Relaxed structures: monolayer WSSe (Se side down) on TiN(110)

The learned potential PET-MAD placed the sheet on the contact. DFT then relaxed the sheet and the contact's outer planes.

The sheet on a slab of the contact (N48S11Se11Ti48W11), relaxed in r2SCAN+rVV10:
129
Lattice="-1.6165 8.3996 0 -11.3155 -2.7999 0 0 0 27.3857" pbc="T T F"
N -9.901 -2.45 7.038
N -7.072 -1.75 7.038
N -4.243 -1.05 7.038
N -1.414 -0.35 7.038
N -10.709 1.75 7.038
N -7.88 2.45 7.038
N -5.052 3.15 7.038
N -2.223 3.85 7.038
Ti -10.305 -0.35 7.159
Ti -7.476 0.35 7.159
Ti -4.647 1.05 7.159
Ti -1.819 1.75 7.159
Ti -11.113 3.85 7.159
Ti -8.284 4.55 7.159
Ti -5.456 5.25 7.159
Ti -2.627 5.95 7.159
Ti -8.487 -2.1 8.418
Ti -5.658 -1.4 8.418
Ti -2.829 -0.7 8.418
Ti 0 0 8.418
Ti -9.295 2.1 8.418
Ti -6.466 2.8 8.418
Ti -3.637 3.5 8.418
Ti -0.808 4.2 8.418
N -8.891 0 8.49
N -6.062 0.7 8.49
N -3.233 1.4 8.49
N -0.404 2.1 8.49
N -9.699 4.2 8.49
N -6.87 4.9 8.49
N -4.041 5.6 8.49
N -1.212 6.3 8.49
N -9.901 -2.45 10.013
N -7.072 -1.75 10.013
N -4.243 -1.05 10.013
Ti -10.305 -0.35 9.992
N -1.414 -0.35 10.013
Ti -7.476 0.35 9.992
Ti -4.647 1.05 9.992
N -10.709 1.75 10.013
Ti -1.819 1.75 9.992
N -7.88 2.45 10.013
N -5.052 3.15 10.013
Ti -11.113 3.85 9.992
N -2.223 3.85 10.013
Ti -8.284 4.55 9.992
Ti -5.456 5.25 9.992
Ti -2.627 5.95 9.992
Ti -8.487 -2.1 11.537
Ti -5.658 -1.4 11.537
Ti -2.829 -0.7 11.537
N -8.891 0 11.5
Ti 0 0 11.537
N -6.062 0.7 11.5
N -3.233 1.4 11.5
Ti -9.295 2.1 11.537
N -0.404 2.1 11.5
Ti -6.466 2.8 11.537
Ti -3.637 3.5 11.537
N -9.699 4.2 11.5
Ti -0.808 4.2 11.537
N -6.87 4.9 11.5
N -4.041 5.6 11.5
N -1.212 6.3 11.5
N -9.894 -2.447 13.027
N -7.068 -1.742 13.043
N -4.246 -1.049 13.043
N -1.413 -0.35 13.03
N -10.719 1.75 13.048
Ti -11.111 3.846 13.036
Ti -10.317 -0.328 13.13
Ti -7.51 0.36 13.123
Ti -4.661 1.056 13.095
Ti -1.803 1.763 13.098
N -7.883 2.45 13.051
N -5.048 3.148 13.057
N -2.217 3.846 13.053
Ti -8.265 4.554 13.078
Ti -5.435 5.234 13.119
Ti -2.633 5.933 13.071
Ti -5.662 -1.387 14.414
Ti -2.817 -0.68 14.399
N -8.911 -0.012 14.41
N -6.078 0.689 14.425
N -3.23 1.361 14.421
Ti -12.142 1.511 14.434
N -0.397 2.014 14.408
Ti -9.33 2.195 14.423
Ti -6.473 2.809 14.419
N -12.517 3.533 14.422
Ti -3.611 3.451 14.427
N -9.699 4.228 14.442
N -6.857 4.907 14.439
Ti -12.914 5.566 14.393
N -4.022 5.62 14.426
Ti -10.098 6.222 14.409
Se -1.709 -0.118 17.011
Se -11.382 5.548 17.018
Se -8.112 -0.054 17.133
Se -4.911 -0.112 17.084
Se -11.369 -0.011 17.108
Se -9.731 2.665 17.075
Se -6.517 2.729 17.112
Se -3.316 2.783 17.109
Se -4.955 5.511 17.135
Se -1.689 5.456 17.097
Se -8.158 5.574 17.094
W -11.393 -1.929 18.743
W -11.378 3.649 18.741
W -8.148 -1.926 18.808
W -9.748 0.85 18.83
W -6.513 0.858 18.824
W -3.298 0.858 18.765
W -8.155 3.681 18.799
W -1.671 3.651 18.841
W -3.302 6.442 18.779
W -6.535 6.464 18.838
W -4.921 3.671 18.853
S -11.367 -0.111 20.342
S -4.882 -0.058 20.34
S -1.674 -0.071 20.273
S -9.778 2.745 20.312
S -6.557 2.735 20.346
S -3.295 2.701 20.343
S -11.412 5.517 20.27
S -8.168 5.531 20.348
S -1.663 5.545 20.318
S -8.128 -0.08 20.362
S -4.899 5.546 20.365

The sheet on a slab of the contact (N56S11Se11Ti56W11), relaxed in r2SCAN+rVV10:
145
Lattice="-1.6165 8.3996 0 -11.3155 -2.7999 0 0 0 28.9024" pbc="T T F"
N -8.891 0 7.055
N -6.062 0.7 7.055
N -3.233 1.4 7.055
N -0.404 2.1 7.055
N -9.699 4.2 7.055
N -6.87 4.9 7.055
N -4.041 5.6 7.055
N -1.212 6.3 7.055
Ti -8.487 -2.1 7.169
Ti -5.658 -1.4 7.169
Ti -2.829 -0.7 7.169
Ti 0 0 7.169
Ti -9.295 2.1 7.169
Ti -6.466 2.8 7.169
Ti -3.637 3.5 7.169
Ti -0.808 4.2 7.169
Ti -10.305 -0.35 8.448
Ti -7.476 0.35 8.448
Ti -4.647 1.05 8.448
Ti -1.819 1.75 8.448
Ti -11.113 3.85 8.448
Ti -8.284 4.55 8.448
Ti -5.456 5.25 8.448
Ti -2.627 5.95 8.448
N -9.901 -2.45 8.502
N -7.072 -1.75 8.502
N -4.243 -1.05 8.502
N -1.414 -0.35 8.502
N -10.709 1.75 8.502
N -7.88 2.45 8.502
N -5.052 3.15 8.502
N -2.223 3.85 8.502
Ti -8.487 -2.1 10.005
Ti -5.658 -1.4 10.005
Ti -2.829 -0.7 10.005
N -8.891 0 10.029
Ti 0 0 10.005
N -6.062 0.7 10.029
N -3.233 1.4 10.029
Ti -9.295 2.1 10.005
N -0.404 2.1 10.029
Ti -6.466 2.8 10.005
Ti -3.637 3.5 10.005
N -9.699 4.2 10.029
Ti -0.808 4.2 10.005
N -6.87 4.9 10.029
N -4.041 5.6 10.029
N -1.212 6.3 10.029
N -9.901 -2.45 11.527
N -7.072 -1.75 11.527
N -4.243 -1.05 11.527
Ti -10.305 -0.35 11.525
N -1.414 -0.35 11.527
Ti -7.476 0.35 11.525
Ti -4.647 1.05 11.525
N -10.709 1.75 11.527
Ti -1.819 1.75 11.525
N -7.88 2.45 11.527
N -5.052 3.15 11.527
Ti -11.113 3.85 11.525
N -2.223 3.85 11.527
Ti -8.284 4.55 11.525
Ti -5.456 5.25 11.525
Ti -2.627 5.95 11.525
N -8.891 0 13.016
N -6.062 0.7 13.016
N -3.233 1.4 13.016
N -0.404 2.1 13.016
N -9.699 4.2 13.016
N -6.87 4.9 13.016
N -4.041 5.6 13.016
N -1.212 6.3 13.016
Ti -8.487 -2.1 13.061
Ti -5.658 -1.4 13.061
Ti -2.829 -0.7 13.061
Ti 0 0 13.061
Ti -9.295 2.1 13.061
Ti -6.466 2.8 13.061
Ti -3.637 3.5 13.061
Ti -0.808 4.2 13.061
Ti -2.622 5.948 14.536
N -9.9 -2.443 14.571
N -7.075 -1.751 14.567
Ti -10.34 -0.347 14.614
Ti -7.479 0.356 14.586
Ti -4.628 1.057 14.609
N -10.714 1.751 14.573
Ti -1.836 1.765 14.636
N -7.876 2.447 14.58
N -5.049 3.145 14.577
Ti -11.093 3.856 14.599
N -2.236 3.853 14.571
Ti -8.275 4.533 14.631
Ti -5.469 5.235 14.566
N -5.856 7.346 14.555
N -3.021 8.051 14.555
Ti -8.493 -2.046 15.948
Ti -5.647 -1.382 15.929
N -8.905 -0.001 15.937
N -6.052 0.652 15.93
N -3.222 1.304 15.916
Ti -9.297 2.074 15.948
N -0.431 2.122 15.917
N -9.688 4.202 15.947
Ti -0.84 4.259 15.947
N -6.856 4.91 15.94
N -4.037 5.624 15.941
Ti -4.423 7.654 15.929
Ti -1.607 8.321 15.944
Ti -6.445 2.758 15.954
Ti -3.669 3.636 15.964
N -1.218 6.322 15.955
Se -4.635 -0.993 18.521
Se -2.999 7.471 18.541
Se -11.046 -0.957 18.645
Se -7.849 -1.016 18.583
Se -9.453 1.858 18.629
Se -6.25 1.909 18.624
Se -2.985 1.903 18.637
Se -7.879 4.618 18.642
Se -4.61 4.567 18.6
Se -1.345 4.59 18.587
Se -11.084 4.674 18.618
W -9.446 -0.032 20.327
W -6.234 -0.026 20.267
W -3.007 -0.011 20.267
W -11.087 2.795 20.328
W -1.362 2.766 20.345
W -12.69 5.58 20.329
W -9.464 5.569 20.348
W -6.231 5.558 20.284
W -2.994 5.567 20.26
W -7.847 2.789 20.373
W -4.601 2.767 20.359
S -4.615 -0.957 21.782
S -7.815 -0.945 21.842
S -4.597 4.663 21.829
S -1.398 4.657 21.832
S -3.027 7.431 21.793
S -11.055 -0.965 21.874
S -9.483 1.841 21.861
S -6.223 1.809 21.858
S -2.98 1.808 21.863
S -11.092 4.645 21.873
S -7.823 4.664 21.877
